Relaxed surfaces of Te (P3121)

Miller indices refer to the conventional cell with roughly a = 4.5 Å, c = 5.9 Å. A slab's termination, or an adsorbate's site, needn't be the most stable one. Unless it was free, the lattice is the bulk crystal's, which may come from another functional.

A (10-10) slab with O2H added as an adsorbate (HO2Te18, net moment 0.9 μB), relaxed in RPBE with the first 10 atoms held:
21
Lattice="4.6218 5.9058 0 -4.6218 5.9058 0 0 0 24.3568" pbc="T T F"
Te -2.888 5.773 3.153
Te 1.733 5.773 3.153
Te -1.13 3.79 4.149
Te -1.13 9.695 4.149
Te -2.888 7.713 5.146
Te 1.734 7.713 5.146
Te -0.603 5.921 9.932
Te 4.019 5.921 9.932
Te 1.155 3.937 10.928
Te 1.155 9.843 10.928
Te -0.634 1.962 11.99
Te -0.661 7.852 11.984
Te -2.913 5.758 14.1
Te 1.775 5.819 14.143
Te -1.121 3.86 15.127
Te -1.027 9.792 15.211
Te 1.773 7.773 16.147
Te -2.77 7.909 16.405
O 1.776 2.858 18.366
O 0.763 3.897 18.53
H 0.142 3.443 19.136
